Relaxed structures: P21/m HfSe3(001) on Fm-3m Cs2SnCl6(110)

4 cells of HfSe3(001) on 1 of Cs2SnCl6(110), with [010] along [1-10]; the film is strained by −2.3% and −4.3% in the plane and +2.0% along its normal. The learned potential PET-MAD placed the film on the substrate, for up to three pairs of terminations. DFT then relaxed up to 6 Å on each side of the interface, with the rest of the substrate held and the rest of the film rigid, and the same atoms of each slab alone.

The interface (30 Cl, 10 Cs, 24 Hf, 72 Se and 5 Sn atoms), relaxed in r2SCAN+rVV10:
141
Lattice="7.2744 0 0 0 10.2876 0 0 0 60.48" pbc="T T F"
Cl 5.512 0.003 7.169
Cl 1.758 10.284 7.169
Sn 7.272 10.285 8.831
Cl 0.001 2.454 8.896
Cs 3.639 2.467 8.932
Cs 3.639 7.818 8.923
Cl 7.268 7.829 8.889
Cl 1.714 10.283 10.62
Cl 5.558 10.285 10.62
Cl 1.918 5.147 10.777
Cl 5.355 5.141 10.775
Cs 0.002 2.559 12.52
Cl 3.631 2.695 12.53
Sn 3.638 5.145 12.536
Cl 3.639 7.597 12.531
Cs 0.002 7.729 12.52
Cl 1.904 5.144 14.267
Cl 5.371 5.144 14.267
Cl 1.734 0 14.437
Cl 5.541 0 14.437
Sn 0 0 16.17
Cl 0 2.452 16.17
Cs 3.637 2.572 16.17
Cs 3.637 7.716 16.17
Cl 0 7.836 16.17
Cl 1.734 0 17.904
Cl 5.541 0 17.904
Cl 1.904 5.144 18.074
Cl 5.371 5.144 18.074
Cs 0 2.574 19.799
Cl 3.637 2.698 19.814
Sn 3.637 5.145 19.807
Cl 3.638 7.593 19.81
Cs 0.001 7.721 19.798
Cl 1.727 0.011 21.639
Cl 5.548 0.011 21.638
Cl 1.913 5.145 21.558
Cl 5.362 5.145 21.558
Sn 0 0.004 23.402
Cl 0.001 2.462 23.402
Cs 3.638 2.509 23.429
Cl 0.001 7.835 23.379
Cs 3.638 7.785 23.413
Cl 1.788 10.284 25.049
Cl 5.489 10.284 25.051
Se 0.005 2.115 27.649
Se 3.642 7.248 27.65
Se 0.005 7.292 27.621
Se 3.642 2.081 27.671
Se 3.641 4.491 27.841
Se 0.004 4.5 27.858
Se 3.641 9.634 27.926
Se 0.004 9.646 27.965
Hf 1.819 3.232 29.394
Hf 5.463 3.232 29.394
Hf 1.821 8.365 29.423
Hf 5.463 8.365 29.423
Se 1.823 0.661 30.461
Se 5.46 0.66 30.461
Se 1.822 5.798 30.452
Se 5.461 5.798 30.452
Se 0.004 3.226 31.407
Se 3.642 3.227 31.404
Se 0.004 8.367 31.43
Se 3.642 8.368 31.426
Hf 0.004 0.657 32.46
Hf 3.641 0.657 32.46
Hf 0.004 5.8 32.46
Hf 3.641 5.8 32.46
Se 1.812 1.852 34.071
Se 5.449 1.852 34.071
Se 1.835 4.635 34.111
Se 5.472 4.635 34.111
Se 1.812 6.996 34.071
Se 5.449 6.996 34.071
Se 1.835 9.779 34.111
Se 5.472 9.779 34.111
Se 0.002 0.44 37.381
Se 3.639 0.44 37.381
Se 0.006 3.225 37.394
Se 3.643 3.225 37.394
Se 0.002 5.584 37.381
Se 3.639 5.584 37.381
Se 0.006 8.368 37.394
Se 3.643 8.368 37.394
Hf 1.823 4.412 39.02
Hf 5.46 4.412 39.02
Hf 1.823 9.556 39.02
Hf 5.46 9.556 39.02
Se 1.823 1.837 40.058
Se 5.46 1.837 40.058
Se 1.823 6.981 40.058
Se 5.46 6.981 40.058
Se 0.004 4.408 41.023
Se 3.641 4.408 41.023
Se 0.004 9.552 41.023
Se 3.641 9.552 41.023
Hf 0.004 1.834 42.061
Hf 3.641 1.834 42.061
Hf 0.004 6.978 42.061
Hf 3.641 6.978 42.061
Se 1.835 0.669 43.712
Se 5.472 0.669 43.712
Se 1.812 3.03 43.673
Se 5.449 3.03 43.673
Se 1.835 5.813 43.712
Se 5.472 5.813 43.712
Se 1.812 8.174 43.673
Se 5.449 8.174 43.673
Se 0.002 1.617 46.983
Se 3.639 1.617 46.983
Se 0.006 4.402 46.996
Se 3.643 4.402 46.996
Se 0.002 6.761 46.983
Se 3.639 6.761 46.983
Se 0.006 9.546 46.996
Se 3.643 9.546 46.996
Hf 1.823 0.446 48.622
Hf 5.46 0.446 48.622
Hf 1.823 5.59 48.622
Hf 5.46 5.59 48.622
Se 1.821 3.016 49.667
Se 5.459 3.016 49.667
Se 1.821 8.16 49.667
Se 5.459 8.16 49.667
Se 0.005 0.45 50.62
Se 3.642 0.45 50.62
Se 0.005 5.594 50.62
Se 3.642 5.594 50.62
Hf 0.002 3.021 51.679
Hf 3.639 3.021 51.679
Hf 0.002 8.164 51.679
Hf 3.639 8.164 51.679
Se 1.83 1.833 53.312
Se 5.467 1.833 53.312
Se 1.813 4.228 53.275
Se 5.45 4.228 53.275
Se 1.83 6.977 53.312
Se 5.467 6.977 53.312
Se 1.813 9.371 53.275
Se 5.45 9.371 53.275

The strained slab of P21/m HfSe3(001) alone (24 Hf and 72 Se atoms), relaxed in r2SCAN+rVV10:
96
Lattice="7.2744 0 0 0 10.2876 0 0 0 40.32" pbc="T T F"
Se 0.01 2.047 7.367
Se 3.648 2.033 7.388
Se 0.001 4.43 7.427
Se 3.638 4.416 7.407
Se 0.01 7.191 7.367
Se 3.648 7.177 7.388
Se 0.001 9.573 7.427
Se 3.638 9.559 7.406
Hf 1.824 3.219 9.039
Hf 5.461 3.22 9.039
Hf 1.824 8.363 9.039
Hf 5.461 8.363 9.039
Se 1.824 0.648 10.077
Se 5.461 0.648 10.077
Se 1.824 5.791 10.077
Se 5.461 5.791 10.077
Se 0.005 3.219 11.04
Se 3.643 3.22 11.039
Se 0.005 8.363 11.04
Se 3.643 8.364 11.04
Hf 0.005 0.648 12.081
Hf 3.642 0.648 12.081
Hf 0.005 5.792 12.081
Hf 3.642 5.792 12.081
Se 1.813 1.843 13.693
Se 5.45 1.843 13.693
Se 1.836 4.626 13.732
Se 5.473 4.626 13.732
Se 1.813 6.987 13.693
Se 5.45 6.987 13.693
Se 1.836 9.77 13.732
Se 5.473 9.77 13.732
Se 0.003 0.431 17.003
Se 3.64 0.431 17.003
Se 0.007 3.216 17.016
Se 3.645 3.216 17.016
Se 0.003 5.575 17.003
Se 3.64 5.575 17.003
Se 0.007 8.36 17.016
Se 3.645 8.36 17.016
Hf 1.824 4.403 18.642
Hf 5.461 4.403 18.642
Hf 1.824 9.547 18.642
Hf 5.461 9.547 18.642
Se 1.824 1.828 19.68
Se 5.461 1.828 19.68
Se 1.824 6.972 19.68
Se 5.461 6.972 19.68
Se 0.005 4.399 20.644
Se 3.643 4.399 20.644
Se 0.005 9.543 20.644
Se 3.643 9.543 20.644
Hf 0.005 1.825 21.683
Hf 3.642 1.825 21.683
Hf 0.005 6.969 21.683
Hf 3.642 6.969 21.683
Se 1.836 0.66 23.334
Se 5.473 0.66 23.334
Se 1.813 3.021 23.294
Se 5.45 3.021 23.294
Se 1.836 5.804 23.334
Se 5.473 5.804 23.334
Se 1.813 8.165 23.294
Se 5.45 8.165 23.294
Se 0.003 1.609 26.604
Se 3.64 1.609 26.604
Se 0.007 4.393 26.617
Se 3.645 4.393 26.617
Se 0.003 6.752 26.604
Se 3.64 6.752 26.604
Se 0.007 9.537 26.617
Se 3.645 9.537 26.617
Hf 1.824 0.437 28.243
Hf 5.461 0.437 28.243
Hf 1.824 5.581 28.243
Hf 5.461 5.581 28.243
Se 1.823 3.007 29.288
Se 5.46 3.007 29.288
Se 1.823 8.151 29.288
Se 5.46 8.151 29.288
Se 0.006 0.441 30.242
Se 3.643 0.441 30.242
Se 0.006 5.585 30.242
Se 3.643 5.585 30.242
Hf 0.003 3.012 31.301
Hf 3.64 3.012 31.301
Hf 0.003 8.155 31.301
Hf 3.64 8.155 31.301
Se 1.831 1.824 32.934
Se 5.468 1.824 32.934
Se 1.814 4.219 32.896
Se 5.451 4.219 32.896
Se 1.831 6.968 32.934
Se 5.468 6.968 32.934
Se 1.814 9.362 32.896
Se 5.451 9.362 32.896
